Relaxed surfaces of MoLiBiSrO6 (R3)

Miller indices refer to the conventional cell with roughly a = 5.6 Å, c = 13.8 Å. A slab's termination, or an adsorbate's site, needn't be the most stable one. Unless it was free, the lattice is the bulk crystal's, which may come from another functional.

A (0001) slab (3 Bi, 3 Li, 3 Mo, 18 O and 3 Sr atoms), relaxed in r2SCAN with the first 10 atoms held:
30
Lattice="5.5826 0 0 -2.7913 4.8347 0 0 0 28.2916" pbc="T T F"
Li 0 3.223 12.372
O -0.47 1.487 13.362
O 1.739 3.684 13.362
O -1.268 4.499 13.362
Bi 2.791 1.612 13.849
Mo 0 0 14.527
O 4.047 0.523 15.52
O 1.221 1.068 15.52
O 3.106 3.243 15.52
Sr 0 3.223 15.919
Li 0 0 7.932
O 1.602 0.556 8.629
O 4.301 1.109 8.629
O 2.472 3.17 8.629
Bi 0 3.223 9.406
Mo 2.791 1.612 9.513
O 3.068 0.03 10.786
O 1.283 2.162 10.786
O 4.023 2.642 10.786
Sr 0 0 11.236
Li 2.791 1.612 16.918
O -1.076 2.058 18.037
O 1.547 2.874 18.037
O -0.471 4.738 18.037
Bi 0 0 18.426
Mo 0 3.223 19.265
Sr 2.791 1.612 20.042
O 0.363 1.637 20.149
O -1.555 3.702 20.149
O 1.192 4.33 20.149

A (10-11) slab (3 Bi, 3 Li, 3 Mo, 18 O and 3 Sr atoms), relaxed in r2SCAN with the first 10 atoms held:
30
Lattice="5.5826 0 0 -2.7913 4.9423 0 0 0 28.1009" pbc="T T F"
Bi 0 0.471 12.302
O 4.012 2.228 12.27
O 2.321 0.051 12.578
O 1.256 2.406 12.786
Mo 2.791 1.638 13.604
O 4.314 0.646 14.302
Sr 0 3.479 14.674
O 3.106 3.095 14.785
O 1.739 0.911 15.072
Li 0 0.126 15.83
O 0.971 0.52 7.619
Bi -0.151 3.881 7.801
O 3.784 0.796 8.238
O 2.008 3.368 8.248
Mo 5.371 0.102 8.917
O -1.161 3.952 9.604
O 0.241 1.468 10.119
Sr 2.697 1.947 10.184
O 1.819 4.268 10.591
Li -0.014 3.524 11.284
Bi 2.487 2.005 16.885
O 1.481 3.9 16.952
O 0.336 1.585 17.285
O -1.229 3.766 17.349
Mo 0.082 3.213 18.483
Sr 2.813 4.895 19.005
O 1.812 2.633 19.205
O 0.22 4.809 19.368
O -0.865 2.244 19.672
Li 3.034 1.588 19.968

A (10-17) slab (6 Bi, 6 Li, 6 Mo, 36 O and 6 Sr atoms), relaxed in r2SCAN with the first 26 atoms held:
60
Lattice="5.5826 0 0 -2.7913 12.2103 0 0 0 27.1813" pbc="T T F"
O 2.321 2.672 11.384
O 1.221 8.351 11.4
Li 2.791 0.689 11.634
O -1.536 8.855 11.609
O 4.314 4.356 12.081
Sr 2.791 10.98 12.057
O 1.739 5.109 12.393
O 0.315 10.809 12.418
Bi 2.791 7.21 12.736
Mo 0 8.958 12.726
O 1.221 0.608 13.25
O -0.47 7.139 13.234
O 4.047 1.111 13.459
Li 0 5.156 13.484
Sr 2.791 3.236 13.907
O 1.523 8.823 13.931
O -1.053 9.576 14.243
O 0.315 3.065 14.268
Mo 0 1.215 14.576
Bi 0 11.676 14.586
O 4.012 5.074 15.1
O 2.321 11.605 15.084
O 1.256 5.578 15.309
Li 2.791 9.623 15.334
O 1.523 1.079 15.781
Sr 0 7.703 15.757
O -1.611 11.46 7.581
O 4.144 0.032 7.833
O 0.491 1.73 8.805
Sr 2.869 1.803 8.786
Mo -2.752 12.048 8.814
Bi -0.053 10.316 8.88
O -0.836 8.421 8.98
O 4.019 3.861 9.544
O 2.298 10.44 9.619
O 1.344 4.46 9.739
Li 3.112 8.563 9.882
Sr -0.029 6.486 10.166
O -1.102 11.866 10.158
O 4.529 0.7 10.572
O 3.132 6.401 10.635
Bi -0.009 2.645 10.759
Mo 2.814 4.497 10.846
O 4.51 1.833 16.142
Bi -0.152 4.014 16.261
O 2.99 7.733 16.346
Mo 2.67 5.508 16.656
O 2.482 3.74 16.912
Li 2.81 1.763 16.958
O 1.434 9.868 17.324
Sr 2.675 12.206 17.493
O 4.271 5.729 17.613
O 1.594 6.082 17.984
O 0.196 12.106 18.082
Bi 2.964 8.345 18.34
O -0.421 8.361 18.266
Mo 0.097 10.335 18.54
O -1.789 10.407 18.522
Li -0.033 6.581 18.646
O 0.777 10.223 20.098

A (10-14) slab (8 Bi, 8 Li, 8 Mo, 48 O and 8 Sr atoms), relaxed in r2SCAN with the first 32 atoms held:
80
Lattice="7.9614 0 0 0 11.1653 0 0 0 26.7491" pbc="T T F"
Bi 2.249 0 11.572
Bi 2.249 5.583 11.572
Sr 6.074 0 11.787
Li 0.078 2.791 11.822
Sr 6.074 5.583 11.787
Li 0.078 8.374 11.822
Mo 3.953 2.791 11.968
O 2.065 3.262 12.039
Mo 3.953 8.374 11.968
O 2.065 8.844 12.039
O 5.824 2.477 12.098
O 5.824 8.059 12.098
O 3.541 1.268 13.109
O 3.541 6.851 13.109
O 7.585 4.362 13.375
O 7.585 9.944 13.375
O 4.2 3.844 13.587
O 4.2 9.427 13.587
O 0.065 1.536 13.695
O 0.065 7.118 13.695
Bi 6.164 2.791 14.409
Bi 6.164 8.374 14.409
Sr 2.028 2.791 14.624
Sr 2.028 8.374 14.624
Li 3.993 0 14.659
Li 3.993 5.583 14.659
Mo 7.867 0 14.805
Mo 7.867 5.583 14.805
O 5.979 0.47 14.876
O 1.777 5.268 14.936
O 5.979 6.053 14.876
O 1.777 10.851 14.936
Bi 6.253 8.086 7.419
O 7.873 4.224 7.732
O 0.672 6.829 7.666
O 0.485 1.202 7.787
O 4.51 8.902 8.03
O 4.544 3.882 8.124
O 7.836 9.391 8.289
Bi 6.299 2.985 8.644
Sr 2.399 2.918 8.657
O 6.229 6.431 8.755
Sr 2.281 8.287 8.823
Mo 0.133 5.687 8.905
Mo 0.098 11.14 8.967
Li 4.577 10.4 9.113
O 6.26 0.059 9.24
Li 4.429 5.465 9.154
O 1.913 5.125 9.372
O 1.872 10.565 9.433
O 7.173 4.219 10.162
O 3.622 1.651 10.484
O 0.292 6.716 10.522
O 3.656 7.149 10.537
O 0.224 0.837 10.675
O 4.111 4.411 10.935
O 4.126 9.953 10.911
O 7.524 9.596 15.857
O 7.309 4.084 15.976
O 3.756 1.649 16.209
O 0.089 6.633 16.431
O 3.578 6.69 16.384
O 0.092 1.021 16.482
O 1.947 3.386 17.025
O 5.435 8.428 16.966
Li 0.14 2.802 17.134
O 2.166 8.788 17.081
Sr 5.834 5.869 17.336
Li 0.178 8.511 17.323
Bi 2.144 5.466 17.406
Sr 6.098 10.966 17.639
Bi 1.685 10.995 17.68
Mo 3.853 2.548 17.772
Mo 3.835 8.37 17.813
O 4.071 4.4 17.953
O 5.558 2.19 18.143
O 3.973 9.977 18.571
O 0.135 10.091 18.589
O 2.912 1.701 18.971
O 3.913 7.166 19.055
